Relaxed structures from a DFT study of Sn on Ga's site at the threading screw (c-type) dislocation in GaN (P63mc)

They can include metastable forms and reference structures, such as a clean host or a free molecule. Learned potentials proposed many of the starting structures, and made any amorphous part.

The defect in the dipole's cell (Ga335N336Sn, net moment 1 μB), relaxed in r2SCAN:
672
Lattice="17.5781 -19.2567 2.5678 20.6375 19.2567 -2.5087 0 0 10.3674" pbc="T T T"
N 15.403 13.258 -1.392
N 16.978 10.516 -1.34
N 23.313 10.566 -1.302
N 24.895 13.331 -1.291
N 20.142 10.55 -1.242
N 18.551 13.308 -1.187
N 21.722 13.325 -1.159
N 23.293 16.094 -0.989
Ga 13.75 8.684 -0.921
Ga 26.521 8.734 -0.885
N 20.122 16.084 -0.944
Ga 15.357 11.423 -0.8
Ga 15.345 5.941 -0.661
Ga 24.918 5.996 -0.674
Ga 16.946 8.689 -0.684
Ga 23.328 8.732 -0.665
Ga 24.925 11.479 -0.731
Ga 20.136 8.715 -0.597
Ga 18.538 11.454 -0.618
Ga 21.731 11.471 -0.596
Ga 16.938 14.2 -0.574
Ga 18.543 5.957 -0.509
Ga 21.732 5.979 -0.511
Ga 20.128 14.212 -0.457
Ga 23.321 14.223 -0.508
N 4.246 3.238 -0.25
Ga 16.953 3.208 -0.328
Ga 20.143 3.223 -0.278
Ga 23.323 3.245 -0.341
Ga 18.528 16.956 -0.233
Ga 21.706 16.965 -0.221
Ga 12.197 0.459 0.018
Ga 15.385 0.464 -0.01
Ga 18.569 0.468 0.003
Ga 21.739 0.482 0.012
Ga 24.883 0.515 -0.009
N 32.809 3.221 0.015
N 7.493 3.226 0.057
N 9.261 0.386 0.233
Ga 2.63 2.287 0.233
Ga 23.37 -2.265 0.378
Ga 5.825 2.284 0.353
Ga 34.456 2.265 0.394
Ga 13.825 -2.284 0.48
N 9.051 5.943 0.499
N 31.231 5.973 0.482
Ga 26.527 -2.254 0.598
Ga 31.252 2.258 0.666
N 29.576 3.223 0.659
N 10.62 8.695 0.69
N 29.657 8.736 0.739
Ga 24.977 -5.029 0.769
N 8.947 -3.144 0.776
N 10.738 3.208 0.805
N 7.43 -5.922 0.92
Ga 12.244 -5.021 0.908
Ga 10.634 -2.243 0.937
Ga 9.049 2.381 0.87
Ga 7.392 5.027 0.87
Ga 32.872 5.026 0.858
N 28.063 5.975 0.936
N 12.221 5.937 0.968
N 13.793 8.688 1.035
Ga 10.651 -7.767 1.142
Ga 26.558 -7.81 1.071
N 31.497 -3.279 1.144
Ga 8.985 7.772 1.145
N 26.484 8.738 1.07
Ga 28.13 -5.057 1.171
N 15.393 11.43 1.153
N 24.898 11.5 1.225
N 5.813 -3.163 1.316
N 26.469 3.207 1.342
Ga 29.713 5.034 1.322
N 15.372 5.914 1.296
N 24.894 5.97 1.28
N 16.965 8.68 1.27
N 23.31 8.728 1.288
N 18.552 11.463 1.336
Ga 29.739 -7.813 1.436
Ga 9.063 -4.982 1.363
Sn 29.769 -2.058 1.361
N 13.8 3.132 1.435
Ga 10.582 5.018 1.387
N 18.551 5.93 1.445
N 21.726 5.951 1.444
N 20.137 8.707 1.356
N 21.723 11.483 1.358
N 16.976 14.224 1.382
N 23.307 14.254 1.447
Ga 7.478 -7.767 1.499
N 34.545 -3.175 1.522
Ga 12.163 7.778 1.532
Ga 28.114 7.812 1.549
N 20.136 14.237 1.496
N 16.972 3.162 1.629
N 23.325 3.191 1.615
Ga 13.757 10.526 1.642
Ga 31.347 -5.102 1.688
N 7.16 -0.371 1.663
N 20.151 3.178 1.678
Ga 26.522 10.571 1.718
N 18.549 16.995 1.72
N 21.712 17.003 1.733
Ga 5.876 -5.029 1.785
N 4.161 -0.39 1.807
N 28.209 0.439 1.762
Ga 26.519 5.081 1.821
Ga 15.347 7.775 1.837
Ga 15.373 13.246 1.841
Ga 7.396 -2.252 1.889
N 1.018 -0.409 1.858
N 32.849 -0.373 1.89
N 36.06 -0.41 1.931
N 15.414 0.391 1.946
Ga 28.098 2.359 1.855
Ga 13.751 5.021 1.865
Ga 24.926 7.822 1.851
Ga 16.953 10.519 1.892
Ga 23.332 10.565 1.928
Ga 24.928 13.321 1.938
N 12.25 0.286 1.974
N 18.588 0.416 1.959
N 21.772 0.427 1.969
N 24.964 0.427 1.953
Ga 18.545 7.787 1.996
Ga 21.736 7.807 2.002
Ga 20.139 10.547 1.988
Ga 18.542 13.285 2.042
Ga 12.229 2.215 2.051
Ga 16.95 5.037 2.095
Ga 23.333 5.066 2.086
Ga 21.732 13.304 2.07
Ga 4.248 -2.279 2.189
Ga 32.939 -2.304 2.162
N 29.485 -0.08 2.245
N 2.617 2.351 2.189
Ga 20.144 5.05 2.162
Ga 23.321 16.058 2.239
N 15.395 -16.028 2.313
N 18.608 -16.023 2.253
N 17.018 -2.338 2.276
N 20.211 -2.327 2.258
N 23.416 -2.319 2.338
Ga 8.804 0.342 2.309
Ga 15.38 2.284 2.315
Ga 24.93 2.326 2.286
N 5.803 2.378 2.302
Ga 20.128 16.042 2.286
N 13.838 -2.363 2.432
Ga 18.563 2.298 2.395
Ga 21.748 2.31 2.395
N 34.445 2.346 2.354
N 17.001 -13.289 2.505
N 20.211 -13.286 2.51
N 18.616 -5.072 2.481
N 21.815 -5.063 2.527
N 18.609 -10.549 2.605
N 17.012 -7.812 2.629
N 20.215 -7.807 2.613
N 15.42 -5.08 2.583
N 26.66 -2.317 2.578
Ga 2.598 0.462 2.591
Ga 5.714 0.473 2.585
N 13.791 -13.287 2.659
N 23.424 -13.293 2.689
N 15.404 -10.55 2.685
N 21.816 -10.548 2.68
N 23.416 -7.802 2.748
N 25.017 -5.047 2.726
Ga 17.006 -0.455 2.698
Ga 20.182 -0.446 2.7
Ga 23.368 -0.429 2.727
Ga 26.563 -0.404 2.749
Ga 34.473 0.443 2.699
Ga 37.651 0.453 2.673
Ga 31.368 0.609 2.741
N 31.25 2.48 2.658
Ga 17.013 -16.974 2.807
N 13.814 -7.814 2.795
Ga 13.846 -0.461 2.751
N 8.963 2.268 2.827
N 7.421 5.056 2.824
N 32.856 5.101 2.814
N 25.016 -10.557 2.911
N 12.201 -10.534 2.913
N 12.233 -5.09 2.86
N 10.679 -2.422 2.897
N 26.604 -7.805 3.028
Ga 18.618 -3.202 2.975
Ga 21.807 -3.19 3.009
Ga 4.2 3.211 2.976
Ga 15.417 -14.226 3.13
Ga 18.606 -14.222 3.061
Ga 21.792 -14.223 3.146
N 10.61 -7.768 3.1
N 28.209 -5.061 3.131
Ga 15.445 -3.211 3.065
Ga 10.716 -0.536 3.105
N 9.031 7.76 3.103
Ga 17.017 -11.471 3.238
Ga 20.202 -11.467 3.238
Ga 17.03 -5.961 3.202
Ga 20.212 -5.952 3.177
Ga 25.013 -3.163 3.176
Ga 32.894 3.227 3.242
Ga 15.432 -8.718 3.342
Ga 18.615 -8.713 3.254
Ga 21.799 -8.708 3.318
Ga 23.396 -5.942 3.301
N 9.01 -4.99 3.324
Ga 7.376 3.176 3.27
N 10.627 4.966 3.349
N 29.633 5.051 3.282
Ga 13.829 -11.466 3.391
Ga 23.384 -11.472 3.399
N 29.787 -7.81 3.393
Ga 13.854 -5.973 3.383
Ga 12.303 -3.24 3.363
Ga 24.975 -8.717 3.531
N 7.433 -7.751 3.457
N 29.948 -2.434 3.465
N 12.205 7.745 3.49
N 28.067 7.806 3.505
Ga 12.24 -8.701 3.572
Ga 26.561 -5.955 3.594
N 31.417 -5.098 3.637
N 13.793 10.519 3.598
Ga 10.652 -11.461 3.686
Ga 10.656 -5.931 3.727
N 5.844 -4.978 3.743
Ga 28.211 -3.228 3.691
Ga 8.979 5.919 3.723
Ga 31.293 5.957 3.708
N 26.487 10.57 3.673
N 7.428 -2.171 3.847
N 27.96 2.283 3.812
N 13.797 4.98 3.822
N 26.46 5.057 3.776
N 15.379 7.757 3.792
N 24.894 7.811 3.805
N 16.969 10.529 3.844
N 15.384 13.293 3.79
Ga 9.064 -8.69 3.903
Ga 28.15 -8.723 3.861
Ga 29.638 3.23 3.891
N 18.555 7.776 3.949
Ga 10.573 8.691 3.917
N 20.139 10.552 3.942
N 23.312 10.567 3.882
N 24.894 13.332 3.893
Ga 29.75 -5.981 4.025
Ga 9.079 -3.164 3.98
N 12.242 2.173 3.996
Ga 10.564 3.133 3.998
N 16.968 5.008 4.05
N 23.305 5.043 4.039
N 21.725 7.797 3.955
Ga 29.703 8.727 3.966
N 18.544 13.313 3.997
N 21.72 13.326 4.025
Ga 7.478 -5.927 4.147
N 32.996 -2.262 4.107
N 4.253 -2.232 4.145
N 20.141 5.026 4.115
Ga 29.737 -0.676 4.228
N 24.875 2.289 4.238
Ga 12.154 5.925 4.195
Ga 28.106 5.983 4.165
N 20.113 16.085 4.241
N 23.289 16.095 4.195
N 15.384 2.244 4.269
N 18.56 2.263 4.349
N 21.729 2.276 4.349
Ga 13.75 8.69 4.263
Ga 26.52 8.735 4.299
Ga 31.4 -3.306 4.383
Ga 15.347 11.445 4.381
Ga 5.895 -3.175 4.541
N 2.641 0.501 4.544
N 5.846 0.533 4.517
Ga 15.345 5.944 4.523
Ga 24.918 5.996 4.511
Ga 16.942 8.697 4.499
Ga 23.327 8.732 4.519
Ga 24.924 11.48 4.453
N 37.669 0.492 4.627
Ga 26.502 3.271 4.575
Ga 20.134 8.717 4.587
Ga 18.535 11.458 4.566
Ga 21.729 11.472 4.588
Ga 16.931 14.207 4.614
N 13.777 -0.51 4.707
N 16.979 -0.492 4.652
N 20.16 -0.483 4.654
N 23.316 -0.477 4.681
N 26.403 -0.472 4.709
N 31.322 0.439 4.676
N 34.494 0.486 4.653
Ga 13.743 3.195 4.658
Ga 18.541 5.96 4.674
Ga 21.731 5.98 4.673
Ga 20.124 14.213 4.727
Ga 23.319 14.223 4.676
N 17.005 -16.916 4.764
Ga 34.527 -3.232 4.752
Ga 23.323 3.247 4.843
N 18.602 -3.227 4.93
Ga 7.504 -0.404 4.902
N 4.246 3.238 4.933
Ga 16.953 3.209 4.855
Ga 20.143 3.224 4.906
Ga 18.513 16.958 4.949
N 18.604 -14.175 5.015
N 15.394 -3.232 5.021
N 21.808 -3.223 4.965
Ga 4.254 -0.45 5.04
Ga 27.99 0.535 4.957
Ga 21.701 16.965 4.963
N 15.406 -14.178 5.086
N 21.8 -14.169 5.1
N 20.215 -5.964 5.132
N 25.022 -3.217 5.137
Ga 1.053 -0.461 5.086
Ga 32.897 -0.498 5.099
N 10.463 -0.407 5.086
N 17.007 -11.441 5.192
N 20.209 -11.439 5.191
N 18.612 -8.703 5.207
N 17.008 -5.966 5.156
Ga 36.084 -0.474 5.155
Ga 12.197 0.459 5.202
Ga 15.385 0.465 5.174
Ga 18.569 0.469 5.187
Ga 21.738 0.483 5.197
Ga 24.877 0.519 5.179
N 7.493 3.225 5.241
N 32.819 3.225 5.202
N 13.808 -11.433 5.345
N 15.407 -8.701 5.296
N 21.817 -8.706 5.272
N 13.798 -5.961 5.34
N 23.423 -5.965 5.258
N 12.167 -3.205 5.327
N 23.41 -11.453 5.353
N 9.261 0.385 5.417
Ga 2.63 2.287 5.417
Ga 15.419 -16.058 5.538
Ga 18.601 -16.05 5.482
N 12.2 -8.696 5.528
N 25.016 -8.724 5.487
N 26.619 -5.968 5.55
Ga 17.009 -2.285 5.505
Ga 20.197 -2.28 5.485
Ga 5.825 2.283 5.537
N 10.608 -11.453 5.642
N 28.25 -3.182 5.648
Ga 23.385 -2.265 5.558
Ga 34.461 2.264 5.58
Ga 17.013 -13.301 5.734
Ga 20.194 -13.296 5.739
N 10.591 -5.931 5.686
Ga 18.614 -5.035 5.711
Ga 13.826 -2.284 5.664
N 9.051 5.941 5.682
N 31.232 5.972 5.666
Ga 18.609 -10.544 5.835
N 28.2 -8.736 5.818
Ga 20.207 -7.788 5.842
Ga 15.428 -5.037 5.813
Ga 21.801 -5.03 5.756
Ga 26.567 -2.241 5.79
Ga 31.264 2.256 5.848
N 29.588 3.217 5.839
Ga 13.839 -13.289 5.887
Ga 23.376 -13.306 5.915
Ga 15.427 -10.542 5.915
Ga 21.794 -10.545 5.909
N 9.02 -8.693 5.86
Ga 17.021 -7.789 5.859
N 10.619 8.691 5.873
N 29.657 8.735 5.923
Ga 13.835 -7.788 6.026
Ga 23.392 -7.789 5.977
N 29.796 -5.967 5.978
Ga 24.983 -5.021 5.955
N 8.947 -3.144 5.96
N 10.738 3.207 5.989
Ga 32.875 5.026 6.044
Ga 24.978 -10.56 6.138
Ga 12.241 -10.538 6.14
N 7.429 -5.922 6.104
Ga 12.244 -5.021 6.092
Ga 10.634 -2.243 6.121
Ga 9.049 2.38 6.054
Ga 7.391 5.026 6.054
N 28.066 5.97 6.12
N 12.221 5.935 6.151
N 13.793 8.685 6.218
Ga 10.651 -7.766 6.326
Ga 26.567 -7.793 6.253
Ga 28.152 -5.017 6.348
N 31.382 -3.171 6.317
Ga 8.984 7.77 6.328
N 26.485 8.736 6.254
N 15.394 11.426 6.333
N 24.898 11.499 6.408
Ga 9.063 -4.982 6.547
N 5.811 -3.162 6.5
N 26.495 3.182 6.532
Ga 29.715 5.028 6.504
N 15.372 5.913 6.48
N 24.901 5.961 6.465
N 16.966 8.679 6.452
N 20.138 8.706 6.54
N 23.312 8.724 6.472
N 18.553 11.463 6.519
N 21.724 11.482 6.541
Ga 29.74 -7.801 6.623
N 13.8 3.131 6.619
Ga 10.582 5.017 6.571
N 18.553 5.928 6.629
N 21.73 5.948 6.628
N 16.973 14.225 6.569
N 23.307 14.254 6.631
Ga 7.477 -7.766 6.683
N 34.516 -3.17 6.708
Ga 29.732 -2.202 6.708
Ga 12.163 7.777 6.715
Ga 28.115 7.808 6.732
N 20.136 14.237 6.68
N 7.16 -0.371 6.847
N 16.973 3.161 6.812
N 23.333 3.185 6.8
Ga 13.758 10.523 6.825
Ga 31.327 -5.042 6.852
N 28.243 0.367 6.944
N 20.154 3.177 6.862
Ga 26.522 10.57 6.901
N 18.545 16.996 6.901
N 21.711 17.003 6.916
Ga 5.875 -5.029 6.969
N 1.017 -0.409 7.041
N 4.16 -0.39 6.991
Ga 28.131 2.31 7.037
Ga 13.751 5.021 7.049
Ga 26.529 5.065 7.004
Ga 15.348 7.774 7.02
Ga 24.929 7.816 7.034
Ga 15.375 13.238 7.023
Ga 7.395 -2.252 7.072
N 32.859 -0.367 7.07
N 36.057 -0.409 7.114
N 15.414 0.391 7.13
N 18.59 0.416 7.143
N 24.981 0.414 7.143
Ga 16.954 10.516 7.074
Ga 23.333 10.563 7.111
Ga 24.928 13.321 7.121
N 12.251 0.286 7.157
N 21.776 0.425 7.154
Ga 12.229 2.215 7.235
Ga 18.546 7.785 7.18
Ga 21.738 7.806 7.185
Ga 20.14 10.546 7.172
Ga 18.541 13.286 7.226
Ga 32.898 -2.288 7.333
N 29.517 -0.284 7.261
Ga 16.951 5.036 7.279
Ga 20.146 5.049 7.346
Ga 23.337 5.062 7.269
Ga 21.732 13.303 7.254
N 18.608 -16.023 7.437
Ga 4.246 -2.279 7.373
N 20.209 -2.327 7.441
N 2.616 2.35 7.373
Ga 23.32 16.058 7.422
N 15.397 -16.027 7.496
N 17.017 -2.338 7.459
N 23.411 -2.324 7.517
Ga 8.803 0.341 7.492
Ga 15.381 2.284 7.499
Ga 24.94 2.315 7.469
N 34.441 2.342 7.54
N 5.802 2.378 7.486
Ga 20.125 16.042 7.468
N 13.837 -2.363 7.615
Ga 18.565 2.297 7.579
Ga 21.752 2.308 7.579
N 17.001 -13.288 7.689
N 20.211 -13.286 7.694
N 18.615 -5.072 7.665
N 21.813 -5.065 7.711
N 13.793 -13.285 7.844
N 18.608 -10.549 7.789
N 17.012 -7.812 7.812
N 20.213 -7.808 7.796
N 15.42 -5.08 7.766
N 26.639 -2.342 7.766
Ga 2.596 0.461 7.775
Ga 5.714 0.472 7.768
N 31.228 2.429 7.832
N 23.423 -13.295 7.872
N 15.405 -10.55 7.869
N 21.815 -10.55 7.864
N 23.413 -7.806 7.931
N 25.011 -5.058 7.911
Ga 13.846 -0.461 7.934
Ga 17.006 -0.455 7.881
Ga 20.184 -0.447 7.884
Ga 23.373 -0.434 7.91
Ga 26.585 -0.429 7.946
Ga 34.468 0.441 7.886
Ga 31.328 0.545 7.89
Ga 37.648 0.452 7.856
Ga 17.014 -16.974 7.991
N 13.814 -7.814 7.979
N 12.233 -5.09 8.044
N 8.963 2.267 8.01
N 7.42 5.054 8.007
N 32.848 5.082 7.999
N 25.014 -10.562 8.094
N 12.201 -10.534 8.097
N 10.679 -2.422 8.081
Ga 18.606 -14.222 8.245
N 26.599 -7.818 8.208
Ga 15.444 -3.211 8.249
Ga 18.617 -3.202 8.158
Ga 21.802 -3.192 8.192
Ga 4.199 3.209 8.16
Ga 15.418 -14.226 8.314
Ga 21.791 -14.224 8.33
N 10.61 -7.769 8.284
N 28.198 -5.099 8.299
Ga 10.716 -0.536 8.289
N 9.029 7.756 8.286
Ga 17.016 -11.471 8.422
Ga 20.201 -11.468 8.422
Ga 18.614 -8.713 8.438
Ga 17.029 -5.961 8.385
Ga 20.21 -5.953 8.361
Ga 24.994 -3.174 8.359
Ga 32.871 3.2 8.42
Ga 15.432 -8.718 8.526
Ga 21.797 -8.711 8.501
Ga 23.391 -5.948 8.485
N 9.01 -4.99 8.508
Ga 12.302 -3.24 8.547
Ga 7.375 3.175 8.453
N 10.626 4.964 8.533
N 29.633 5.044 8.465
Ga 13.829 -11.466 8.575
Ga 23.382 -11.475 8.582
N 7.433 -7.751 8.64
N 29.786 -7.816 8.579
Ga 13.854 -5.973 8.567
N 29.92 -2.523 8.634
Ga 24.971 -8.723 8.713
N 12.205 7.741 8.673
N 28.068 7.803 8.689
Ga 12.24 -8.701 8.756
Ga 26.554 -5.972 8.775
N 31.422 -5.115 8.801
Ga 28.17 -3.267 8.845
N 13.795 10.511 8.781
Ga 10.652 -11.462 8.869
Ga 10.655 -5.931 8.911
N 5.843 -4.979 8.927
Ga 8.978 5.917 8.906
Ga 31.292 5.952 8.891
N 26.488 10.569 8.857
Ga 28.149 -8.727 9.044
N 7.428 -2.171 9.031
N 27.957 2.271 8.992
N 13.797 4.979 9.006
N 26.46 5.054 8.958
N 15.38 7.754 8.976
N 24.895 7.81 8.987
Ga 9.064 -8.691 9.087
Ga 29.631 3.224 9.077
N 18.558 7.771 9.133
N 21.727 7.795 9.138
Ga 10.571 8.685 9.101
Ga 29.703 8.725 9.15
Ga 29.748 -5.985 9.202
Ga 9.079 -3.164 9.164
N 12.242 2.172 9.18
Ga 10.564 3.131 9.181
N 16.969 5.006 9.233
N 23.306 5.041 9.222
Ga 7.477 -5.928 9.331
N 32.983 -2.258 9.283
N 4.253 -2.232 9.328
N 20.142 5.024 9.299
Ga 28.106 5.981 9.348
Ga 29.755 -0.754 9.395
N 24.874 2.284 9.42
Ga 12.153 5.922 9.379
N 15.384 2.243 9.452
N 18.56 2.262 9.533
N 21.729 2.275 9.532
Ga 31.411 -3.339 9.555
Ga 5.894 -3.175 9.724
N 2.64 0.501 9.728
N 5.845 0.534 9.701
N 16.978 -0.492 9.836
N 20.16 -0.483 9.838
N 31.312 0.446 9.844
N 34.489 0.484 9.841
N 37.667 0.492 9.811
Ga 13.743 3.194 9.841
Ga 26.497 3.269 9.754
N 17.002 -16.917 9.948
Ga 34.519 -3.227 9.931
N 13.777 -0.51 9.891
N 23.318 -0.479 9.863
N 26.42 -0.476 9.911
N 18.599 -3.228 10.113
N 21.798 -3.225 10.148
Ga 7.504 -0.404 10.085
Ga 28.027 0.532 10.115
N 18.602 -14.176 10.199
N 15.393 -3.233 10.205
Ga 4.254 -0.449 10.224
N 15.404 -14.18 10.27
N 21.798 -14.17 10.283
N 17.007 -5.967 10.34
N 20.212 -5.966 10.316
N 24.989 -3.226 10.318
Ga 1.052 -0.461 10.27
Ga 32.883 -0.491 10.279
Ga 36.081 -0.475 10.339
N 10.463 -0.407 10.27
N 17.006 -11.443 10.375
N 20.207 -11.44 10.375
N 18.61 -8.704 10.391
N 23.416 -5.971 10.442
N 23.407 -11.457 10.536
N 13.805 -11.44 10.53
N 15.405 -8.704 10.48
N 21.813 -8.709 10.456
N 13.797 -5.962 10.523
N 12.167 -3.205 10.51
Ga 15.414 -16.06 10.723
Ga 18.599 -16.051 10.665
N 12.2 -8.698 10.712
N 25.008 -8.735 10.67
N 26.601 -5.997 10.734
Ga 17.007 -2.285 10.689
Ga 20.192 -2.28 10.669
N 10.608 -11.457 10.826
N 28.135 -3.281 10.784
Ga 17.011 -13.302 10.918
Ga 20.193 -13.298 10.923
N 10.591 -5.932 10.87
Ga 18.612 -5.036 10.895
Ga 21.797 -5.032 10.94
Ga 18.607 -10.545 11.019
N 9.02 -8.694 11.043
N 28.195 -8.745 11.002
Ga 17.02 -7.791 11.043
Ga 20.205 -7.789 11.026
Ga 15.427 -5.038 10.997
Ga 13.833 -13.299 11.07
Ga 23.374 -13.308 11.099
Ga 15.425 -10.545 11.099
Ga 21.792 -10.546 11.093
Ga 13.834 -7.789 11.21
Ga 23.389 -7.792 11.16
N 29.792 -5.979 11.163
Ga 24.975 -10.567 11.322
Ga 12.24 -10.541 11.324
